Relaxed structures from a DFT study of pyridine adsorbed on methylated amorphous SiO2 (a model of SiOCH), with 2.8 Si-CH3 and 1.4 OH per nm²

They can include metastable forms and reference structures, such as a clean host or a free molecule. Learned potentials proposed many of the starting structures, and made any amorphous part.

A slab (C9H25NO56Si29), relaxed in r2SCAN+rVV10 with the first 34 atoms held:
120
Lattice="12.0481 0 0 -0.1842 12.0409 0 0 0 30" pbc="T T F"
H 6.495 8.504 6
H 1.397 2.37 6.221
H 5.891 4.253 6.189
H 11.44 11.547 6.236
O 0.269 11.59 6.618
O 0.771 2.226 6.933
O 8.161 3.645 7.092
H 10.634 4.226 7.212
Si 6.606 3.958 7.436
Si 6.571 8.685 7.449
Si 0.771 0.764 7.654
O 7.192 10.182 7.744
H 2.94 4.14 7.884
Si 9.444 3.98 8.027
O 5.941 2.668 8.148
O 7.549 7.546 8.092
O 5.076 8.57 8.086
O 2.237 0.405 8.21
O 6.488 5.182 8.481
O 9.145 0.083 8.704
O 11.695 0.874 8.784
O 9.067 5.368 8.81
O 3.884 10.753 8.875
O 9.703 2.679 8.951
Si 7.654 6.183 8.968
Si 7.948 10.878 9
Si 3.326 0.06 9.346
Si 10.2 1.178 9.301
Si 4.285 9.267 9.312
O 8.806 9.659 9.647
O 2.968 8.441 9.835
O 6.863 11.426 10.101
O 5.329 9.28 10.562
O 2.308 11.819 10.685
Si 3.013 4.298 9.331
O 3.012 5.893 9.468
O 4.474 1.164 9.665
Si 5.367 2.517 9.67
O 4.38 3.744 9.99
O 1.801 3.6 10.156
O 7.306 6.467 10.516
Si 2.852 7.023 10.581
O 6.54 2.646 10.805
O 10.325 1.082 10.903
Si 9.207 9.485 11.212
O 1.413 6.784 11.294
O 10.689 10.022 11.474
O 11.73 3.247 11.555
O 4.138 7.033 11.584
Si 1.299 3.31 11.67
O 9.02 7.972 11.72
Si 7.094 11.469 11.714
Si 10.474 2.311 11.945
O 9.051 3.148 11.888
Si 7.675 7.097 11.95
Si 4.97 8.403 11.919
O 7.926 0.855 12.041
Si 7.579 2.419 12.033
Si 2.009 0.29 12.133
O 8.183 10.359 12.096
O 1.975 1.927 12.222
O 0.322 11.826 12.331
O 6.41 7.969 12.518
O 1.69 4.565 12.655
Si 1.163 6.116 12.758
Si 11.442 10.597 12.783
O 5.87 11.272 12.752
O 3.979 9.248 12.872
O 8.001 5.968 13.032
O 0.294 9.344 13.271
O 2.745 11.616 13.259
O 10.777 1.785 13.426
O 11.703 6.124 13.359
O 7.058 2.76 13.533
H 9.228 3.892 13.702
O 1.939 7.161 13.748
O 10.419 11.217 13.884
Si 3.355 10.28 13.96
Si 1.14 8.474 14.344
Si 5.962 11.256 14.417
Si 10.311 0.672 14.521
O 9.197 4.277 14.589
Si 8.515 5.761 14.564
O 8.737 0.955 14.749
H 8.265 10.358 14.705
H 7.02 9.117 14.759
O 6.201 0.741 14.941
Si 7.386 1.849 14.886
Si 11.306 6.478 14.938
O 2.268 9.494 14.886
O 9.715 6.802 14.96
O 4.528 10.716 14.955
H 1.803 2.416 15.082
C 7.264 10.136 15.064
H 6.248 5.425 15.426
O 0.064 7.853 15.381
C 7.115 6.015 15.728
H 6.824 7.067 15.713
C 2.291 1.792 15.825
H 11.439 4.161 15.769
O 11.043 0.86 15.922
H 4.082 2.962 15.92
H -0.009 0.735 15.998
H 0.891 5.066 16.064
C 11.847 5.127 16.065
N 1.601 0.728 16.244
H 7.263 10.177 16.156
C 3.554 2.097 16.302
C 7.361 2.745 16.49
H 6.471 3.36 16.625
H 8.244 3.364 16.622
H 7.377 5.758 16.754
H 11.536 5.333 17.091
C 1.969 11.965 17.154
C 4.119 1.267 17.259
H 7.368 1.979 17.269
H 1.376 11.11 17.458
C 3.41 0.157 17.692
H 5.105 1.475 17.652
H 3.638 11.517 18.424

A slab (C9H25NO56Si29), relaxed in r2SCAN+rVV10 with the first 34 atoms held:
120
Lattice="12.0481 0 0 -0.1842 12.0409 0 0 0 30" pbc="T T F"
H 6.495 8.504 6
H 1.397 2.37 6.221
H 5.891 4.253 6.189
H 11.44 11.547 6.236
O 0.269 11.59 6.618
O 0.771 2.226 6.933
O 8.161 3.645 7.092
H 10.634 4.226 7.212
Si 6.606 3.958 7.436
Si 6.571 8.685 7.449
Si 0.771 0.764 7.654
O 7.192 10.182 7.744
H 2.94 4.14 7.884
Si 9.444 3.98 8.027
O 5.941 2.668 8.148
O 7.549 7.546 8.092
O 5.076 8.57 8.086
O 2.237 0.405 8.21
O 6.488 5.182 8.481
O 9.145 0.083 8.704
O 11.695 0.874 8.784
O 9.067 5.368 8.81
O 3.884 10.753 8.875
O 9.703 2.679 8.951
Si 7.654 6.183 8.968
Si 7.948 10.878 9
Si 3.326 0.06 9.346
Si 10.2 1.178 9.301
Si 4.285 9.267 9.312
O 8.806 9.659 9.647
O 2.968 8.441 9.835
O 6.863 11.426 10.101
O 5.329 9.28 10.562
O 2.308 11.819 10.685
Si 3.008 4.302 9.331
O 3.005 5.896 9.479
O 4.475 1.164 9.665
Si 5.367 2.519 9.672
O 4.373 3.743 9.99
O 1.786 3.61 10.147
O 7.3 6.472 10.513
Si 2.846 7.028 10.589
O 6.534 2.657 10.815
O 10.33 1.083 10.903
Si 9.21 9.484 11.21
O 1.408 6.797 11.311
O 10.698 10.012 11.455
O 11.728 3.249 11.572
O 4.131 7.04 11.594
Si 1.298 3.315 11.663
O 9.017 7.972 11.721
Si 7.1 11.471 11.714
O 9.055 3.148 11.899
Si 7.67 7.1 11.947
Si 4.967 8.409 11.922
O 7.933 0.859 12.019
Si 10.474 2.305 11.954
Si 7.581 2.42 12.037
Si 2.013 0.298 12.131
O 8.192 10.363 12.096
O 1.981 1.934 12.202
O 0.325 11.832 12.321
O 6.408 7.975 12.519
O 1.69 4.571 12.65
Si 1.16 6.12 12.772
Si 11.464 10.584 12.758
O 5.882 11.283 12.763
O 3.981 9.262 12.873
O 7.984 5.961 13.023
O 0.336 9.337 13.221
O 2.749 11.633 13.262
O 10.781 1.765 13.432
O 11.706 6.112 13.389
O 7.075 2.74 13.549
H 9.221 3.91 13.728
O 1.942 7.156 13.77
O 10.442 11.181 13.871
Si 3.358 10.295 13.961
Si 1.149 8.486 14.335
Si 5.97 11.255 14.429
Si 10.318 0.628 14.51
O 9.184 4.304 14.61
Si 8.498 5.786 14.56
O 8.737 0.878 14.705
H 7.003 9.101 14.731
H 8.262 10.328 14.724
H 0.899 2.75 14.758
Si 7.421 1.818 14.893
H 3.026 4.051 14.851
Si 11.279 6.522 14.949
O 9.688 6.848 14.926
O 2.268 9.511 14.884
O 6.215 0.735 14.972
O 4.529 10.726 14.96
C 7.255 10.109 15.065
C 1.744 2.404 15.344
C 2.922 3.131 15.411
H 6.235 5.45 15.439
O 0.044 7.901 15.36
C 7.096 6.061 15.717
H 6.79 7.108 15.664
O 11.027 0.814 15.923
H 11.319 4.261 15.942
H 12.032 0.845 15.983
N 1.568 1.251 15.991
C 3.949 2.641 16.201
H 0.801 5.129 16.197
C 11.762 5.231 16.166
H 7.241 10.121 16.158
H 4.88 3.185 16.285
C 7.523 2.709 16.498
H 6.927 3.615 16.553
C 2.57 0.773 16.735
H 8.559 2.976 16.702
H 7.366 5.849 16.752
C 3.776 1.438 16.871
H 11.439 5.536 17.165
H 2.205 11.865 17.229
H 7.184 2.024 17.278
H 4.567 1.012 17.473

A slab (C9H25NO56Si29), relaxed in r2SCAN+rVV10 with the first 34 atoms held:
120
Lattice="12.0481 0 0 -0.1842 12.0409 0 0 0 30" pbc="T T F"
H 6.495 8.504 6
H 1.397 2.37 6.221
H 5.891 4.253 6.189
H 11.44 11.547 6.236
O 0.269 11.59 6.618
O 0.771 2.226 6.933
O 8.161 3.645 7.092
H 10.634 4.226 7.212
Si 6.606 3.958 7.436
Si 6.571 8.685 7.449
Si 0.771 0.764 7.654
O 7.192 10.182 7.744
H 2.94 4.14 7.884
Si 9.444 3.98 8.027
O 5.941 2.668 8.148
O 7.549 7.546 8.092
O 5.076 8.57 8.086
O 2.237 0.405 8.21
O 6.488 5.182 8.481
O 9.145 0.083 8.704
O 11.695 0.874 8.784
O 9.067 5.368 8.81
O 3.884 10.753 8.875
O 9.703 2.679 8.951
Si 7.654 6.183 8.968
Si 7.948 10.878 9
Si 3.326 0.06 9.346
Si 10.2 1.178 9.301
Si 4.285 9.267 9.312
O 8.806 9.659 9.647
O 2.968 8.441 9.835
O 6.863 11.426 10.101
O 5.329 9.28 10.562
O 2.308 11.819 10.685
Si 3.011 4.295 9.33
O 3.004 5.888 9.481
O 4.473 1.163 9.664
Si 5.366 2.515 9.67
O 4.378 3.742 9.995
O 1.793 3.582 10.132
O 7.306 6.461 10.519
Si 2.842 7.027 10.585
O 6.533 2.629 10.811
O 10.324 1.084 10.903
Si 9.199 9.478 11.214
O 1.4 6.809 11.294
O 11.72 3.259 11.536
O 10.678 10.023 11.483
O 4.129 7.035 11.59
Si 1.289 3.315 11.651
O 9.013 7.966 11.722
Si 7.093 11.469 11.714
Si 10.466 2.327 11.931
O 9.042 3.154 11.872
Si 4.965 8.407 11.919
Si 7.579 2.415 12.038
Si 7.667 7.091 11.958
Si 2 0.295 12.128
O 7.932 0.849 12.061
O 8.177 10.354 12.097
O 1.956 1.928 12.203
O 0.316 11.822 12.336
O 6.402 7.97 12.518
O 1.691 4.58 12.608
O 5.862 11.269 12.742
Si 1.163 6.124 12.755
Si 11.432 10.596 12.788
O 3.971 9.26 12.863
O 7.973 5.972 13.056
O 0.272 9.347 13.293
O 2.738 11.637 13.267
O 10.77 1.804 13.415
O 11.717 6.113 13.377
O 7.067 2.767 13.533
H 4.253 2.589 13.627
H 9.215 3.919 13.735
O 1.948 7.176 13.736
H 4.375 5.084 13.778
O 10.415 11.238 13.895
Si 3.354 10.29 13.954
Si 1.142 8.474 14.351
Si 5.969 11.253 14.409
Si 10.309 0.698 14.507
C 3.967 3.104 14.535
O 9.159 4.291 14.625
C 4.041 4.487 14.619
Si 8.51 5.793 14.59
H 7.04 9.115 14.742
H 8.271 10.368 14.691
O 8.77 1.03 14.831
O 6.227 0.736 14.918
Si 7.372 1.884 14.914
O 9.726 6.835 14.923
O 2.262 9.512 14.877
O 4.527 10.732 14.947
Si 11.31 6.476 14.955
C 7.273 10.135 15.051
O 0.083 7.846 15.394
H 3.473 1.311 15.622
C 3.523 2.393 15.642
H 6.293 5.486 15.599
H 11.403 4.165 15.785
C 3.665 5.099 15.81
C 7.174 6.09 15.807
H 6.881 7.141 15.775
O 11.124 0.88 15.891
H 3.707 6.18 15.907
H 11.982 0.465 15.989
C 11.786 5.133 16.108
H 7.273 10.174 16.143
H 0.825 5.076 16.198
C 7.221 2.787 16.499
H 6.321 3.402 16.526
H 8.089 3.401 16.721
C 3.175 3.099 16.786
H 7.508 5.874 16.823
N 3.242 4.429 16.884
H 11.396 5.34 17.107
H 7.12 2.029 17.279
H 2.828 2.575 17.672

A slab (C9H25NO56Si29), relaxed in r2SCAN+rVV10 with the first 34 atoms held:
120
Lattice="12.0481 0 0 -0.1842 12.0409 0 0 0 30" pbc="T T F"
H 6.495 8.504 6
H 1.397 2.37 6.221
H 5.891 4.253 6.189
H 11.44 11.547 6.236
O 0.269 11.59 6.618
O 0.771 2.226 6.933
O 8.161 3.645 7.092
H 10.634 4.226 7.212
Si 6.606 3.958 7.436
Si 6.571 8.685 7.449
Si 0.771 0.764 7.654
O 7.192 10.182 7.744
H 2.94 4.14 7.884
Si 9.444 3.98 8.027
O 5.941 2.668 8.148
O 7.549 7.546 8.092
O 5.076 8.57 8.086
O 2.237 0.405 8.21
O 6.488 5.182 8.481
O 9.145 0.083 8.704
O 11.695 0.874 8.784
O 9.067 5.368 8.81
O 3.884 10.753 8.875
O 9.703 2.679 8.951
Si 7.654 6.183 8.968
Si 7.948 10.878 9
Si 3.326 0.06 9.346
Si 10.2 1.178 9.301
Si 4.285 9.267 9.312
O 8.806 9.659 9.647
O 2.968 8.441 9.835
O 6.863 11.426 10.101
O 5.329 9.28 10.562
O 2.308 11.819 10.685
Si 3.013 4.298 9.331
O 3.012 5.893 9.467
O 4.474 1.164 9.664
Si 5.368 2.517 9.67
O 4.38 3.745 9.99
O 1.8 3.6 10.155
O 7.305 6.467 10.516
Si 2.852 7.023 10.58
O 6.54 2.646 10.806
O 10.325 1.082 10.903
Si 9.207 9.484 11.212
O 1.413 6.783 11.295
O 10.689 10.021 11.473
O 11.73 3.248 11.554
O 4.137 7.033 11.583
Si 1.299 3.31 11.67
O 9.019 7.971 11.72
Si 7.095 11.469 11.714
Si 10.475 2.311 11.946
O 9.051 3.147 11.891
Si 4.97 8.403 11.919
O 7.926 0.854 12.038
Si 7.579 2.418 12.034
Si 7.674 7.096 11.95
Si 2.009 0.29 12.134
O 8.183 10.358 12.096
O 1.974 1.927 12.222
O 0.322 11.825 12.33
O 6.409 7.969 12.518
O 1.69 4.565 12.655
Si 1.164 6.115 12.758
Si 11.443 10.595 12.782
O 5.87 11.273 12.753
O 3.979 9.249 12.872
O 7.998 5.967 13.033
O 0.295 9.341 13.268
O 2.745 11.617 13.26
O 10.782 1.783 13.425
O 11.704 6.123 13.359
O 7.058 2.757 13.535
H 9.231 3.894 13.694
O 1.94 7.161 13.749
O 10.421 11.215 13.884
Si 3.355 10.28 13.96
Si 1.14 8.473 14.343
Si 5.963 11.254 14.418
Si 10.314 0.669 14.521
O 9.203 4.276 14.582
Si 8.517 5.759 14.563
O 8.738 0.946 14.741
H 7.022 9.112 14.748
H 8.266 10.357 14.716
O 6.205 0.738 14.945
Si 7.391 1.844 14.887
Si 11.306 6.478 14.938
O 2.266 9.496 14.886
H 1.855 2.48 15.045
O 9.714 6.802 14.958
O 4.528 10.716 14.955
C 7.262 10.129 15.064
O 0.064 7.853 15.38
H 6.265 5.39 15.451
C 7.121 6.003 15.734
H 6.808 7.049 15.704
C 2.321 1.85 15.796
H 11.447 4.159 15.762
O 11.042 0.86 15.922
H 4.154 2.954 15.87
H 0.001 0.793 15.989
H 0.889 5.076 16.079
C 11.845 5.127 16.066
N 1.596 0.816 16.231
H 7.252 10.16 16.156
C 3.596 2.115 16.266
C 7.379 2.737 16.492
H 6.489 3.347 16.642
H 8.261 3.359 16.614
H 7.398 5.769 16.762
H 11.519 5.327 17.089
C 2.121 0.005 17.151
C 4.134 1.277 17.232
H 7.401 1.967 17.268
H 1.312 11.217 17.466
H 5.129 1.452 17.618
C 3.386 0.199 17.681
H 3.592 11.553 18.421

A slab (C9H25NO56Si29), relaxed in r2SCAN+rVV10 with the first 34 atoms held:
120
Lattice="12.0481 0 0 -0.1842 12.0409 0 0 0 30" pbc="T T F"
H 6.495 8.504 6
H 1.397 2.37 6.221
H 5.891 4.253 6.189
H 11.44 11.547 6.236
O 0.269 11.59 6.618
O 0.771 2.226 6.933
O 8.161 3.645 7.092
H 10.634 4.226 7.212
Si 6.606 3.958 7.436
Si 6.571 8.685 7.449
Si 0.771 0.764 7.654
O 7.192 10.182 7.744
H 2.94 4.14 7.884
Si 9.444 3.98 8.027
O 5.941 2.668 8.148
O 7.549 7.546 8.092
O 5.076 8.57 8.086
O 2.237 0.405 8.21
O 6.488 5.182 8.481
O 9.145 0.083 8.704
O 11.695 0.874 8.784
O 9.067 5.368 8.81
O 3.884 10.753 8.875
O 9.703 2.679 8.951
Si 7.654 6.183 8.968
Si 7.948 10.878 9
Si 3.326 0.06 9.346
Si 10.2 1.178 9.301
Si 4.285 9.267 9.312
O 8.806 9.659 9.647
O 2.968 8.441 9.835
O 6.863 11.426 10.101
O 5.329 9.28 10.562
O 2.308 11.819 10.685
Si 3.013 4.296 9.329
O 3.009 5.89 9.475
O 4.473 1.163 9.663
Si 5.366 2.514 9.67
O 4.38 3.743 9.994
O 1.795 3.587 10.134
O 7.305 6.461 10.518
Si 2.842 7.025 10.581
O 6.532 2.627 10.813
O 10.323 1.085 10.903
Si 9.196 9.48 11.215
O 1.397 6.805 11.283
O 11.719 3.262 11.53
O 10.671 10.032 11.491
O 4.127 7.034 11.589
Si 1.288 3.317 11.65
O 9.012 7.966 11.72
Si 7.09 11.468 11.715
Si 10.464 2.331 11.928
O 9.039 3.154 11.87
Si 4.963 8.405 11.918
Si 7.578 2.412 12.04
Si 7.668 7.09 11.956
Si 1.999 0.296 12.128
O 7.933 0.847 12.061
O 8.17 10.35 12.099
O 1.956 1.93 12.202
O 0.313 11.829 12.334
O 6.4 7.966 12.517
O 1.684 4.582 12.612
Si 1.153 6.126 12.746
O 5.858 11.269 12.74
Si 11.427 10.608 12.796
O 3.969 9.258 12.861
O 7.98 5.97 13.05
O 0.266 9.356 13.298
O 2.733 11.631 13.266
O 10.77 1.816 13.414
O 11.702 6.122 13.359
O 7.066 2.764 13.536
H 4.204 2.624 13.673
H 9.207 3.907 13.74
O 1.937 7.177 13.728
H 4.274 5.114 13.919
O 10.418 11.256 13.905
Si 3.352 10.287 13.954
Si 1.136 8.476 14.348
Si 5.967 11.248 14.408
Si 10.314 0.718 14.516
C 3.929 3.101 14.604
O 9.155 4.287 14.627
Si 8.504 5.787 14.587
C 3.973 4.48 14.747
H 7.078 9.118 14.669
O 8.77 1.033 14.835
H 8.277 10.4 14.752
O 6.229 0.729 14.92
Si 7.37 1.881 14.918
Si 11.305 6.473 14.942
O 9.721 6.824 14.935
O 2.263 9.504 14.877
O 4.527 10.725 14.945
C 7.268 10.124 15.045
O 0.078 7.839 15.389
H 3.501 1.249 15.61
H 6.287 5.453 15.573
C 3.527 2.332 15.69
H 6.831 7.127 15.719
H 11.314 4.179 15.835
C 7.148 6.084 15.783
O 11.112 0.922 15.904
H -0.004 0.71 15.971
H 0.845 4.965 15.992
C 3.621 5.03 15.973
C 11.814 5.118 16.069
H 3.64 6.102 16.132
H 7.211 10.101 16.136
C 7.207 2.786 16.501
H 6.288 3.372 16.532
H 8.056 3.428 16.715
H 7.469 5.899 16.81
N 3.18 2.846 16.873
C 3.238 4.174 16.999
H 11.597 5.381 17.107
H 7.135 2.029 17.286
H 2.954 4.573 17.969

A slab (C9H25NO56Si29), relaxed in r2SCAN+rVV10 with the first 34 atoms held:
120
Lattice="12.0481 0 0 -0.1842 12.0409 0 0 0 30" pbc="T T F"
H 6.495 8.504 6
H 1.397 2.37 6.221
H 5.891 4.253 6.189
H 11.44 11.547 6.236
O 0.269 11.59 6.618
O 0.771 2.226 6.933
O 8.161 3.645 7.092
H 10.634 4.226 7.212
Si 6.606 3.958 7.436
Si 6.571 8.685 7.449
Si 0.771 0.764 7.654
O 7.192 10.182 7.744
H 2.94 4.14 7.884
Si 9.444 3.98 8.027
O 5.941 2.668 8.148
O 7.549 7.546 8.092
O 5.076 8.57 8.086
O 2.237 0.405 8.21
O 6.488 5.182 8.481
O 9.145 0.083 8.704
O 11.695 0.874 8.784
O 9.067 5.368 8.81
O 3.884 10.753 8.875
O 9.703 2.679 8.951
Si 7.654 6.183 8.968
Si 7.948 10.878 9
Si 3.326 0.06 9.346
Si 10.2 1.178 9.301
Si 4.285 9.267 9.312
O 8.806 9.659 9.647
O 2.968 8.441 9.835
O 6.863 11.426 10.101
O 5.329 9.28 10.562
O 2.308 11.819 10.685
Si 3.012 4.298 9.331
O 3.01 5.892 9.468
O 4.474 1.164 9.664
Si 5.367 2.517 9.67
O 4.38 3.745 9.99
O 1.8 3.597 10.155
O 7.305 6.467 10.515
Si 2.851 7.023 10.581
O 6.54 2.646 10.804
O 10.325 1.081 10.903
Si 9.207 9.485 11.212
O 1.412 6.786 11.295
O 10.688 10.023 11.475
O 11.73 3.246 11.554
O 4.137 7.032 11.583
Si 1.299 3.309 11.67
O 9.019 7.972 11.719
Si 7.094 11.469 11.714
Si 10.474 2.311 11.946
O 9.051 3.147 11.89
Si 7.675 7.097 11.949
Si 4.97 8.402 11.919
O 7.925 0.855 12.041
Si 7.578 2.418 12.033
Si 2.009 0.289 12.134
O 8.183 10.358 12.096
O 1.975 1.926 12.223
O 0.321 11.826 12.331
O 6.41 7.968 12.518
O 1.689 4.566 12.653
Si 1.162 6.116 12.757
Si 11.441 10.598 12.785
O 5.869 11.271 12.75
O 3.978 9.247 12.871
O 8.003 5.966 13.029
O 0.292 9.344 13.273
O 2.744 11.615 13.26
O 10.779 1.785 13.427
O 11.701 6.124 13.358
O 7.054 2.76 13.532
H 9.229 3.892 13.704
O 1.937 7.161 13.749
O 10.419 11.219 13.887
Si 3.354 10.278 13.96
Si 1.139 8.473 14.345
Si 5.962 11.254 14.416
Si 10.31 0.673 14.524
O 9.193 4.275 14.591
Si 8.512 5.761 14.563
O 8.736 0.959 14.748
H 7.025 9.115 14.747
H 8.267 10.361 14.709
O 6.202 0.739 14.939
Si 7.383 1.85 14.886
Si 11.304 6.477 14.938
O 2.268 9.492 14.886
O 9.713 6.801 14.96
O 4.529 10.714 14.954
H 1.812 2.349 15.111
C 7.265 10.133 15.061
H 6.246 5.421 15.421
O 0.063 7.852 15.382
C 7.108 6.018 15.72
H 6.812 7.069 15.691
H 11.444 4.157 15.757
O 11.037 0.862 15.926
C 2.292 1.721 15.855
H 4.115 2.843 15.916
H 12.03 0.716 16.022
H 0.889 5.07 16.07
C 11.845 5.124 16.062
H 7.258 10.165 16.153
N 1.581 0.678 16.291
C 3.568 1.997 16.314
C 7.35 2.746 16.489
H 6.447 3.339 16.631
H 8.219 3.385 16.617
H 7.368 5.775 16.75
H 11.524 5.322 17.087
C 1.937 11.911 17.205
C 4.122 1.162 17.274
H 7.38 1.979 17.268
H 1.325 11.075 17.524
C 3.389 0.076 17.726
H 5.119 1.347 17.651
H 3.607 11.433 18.461
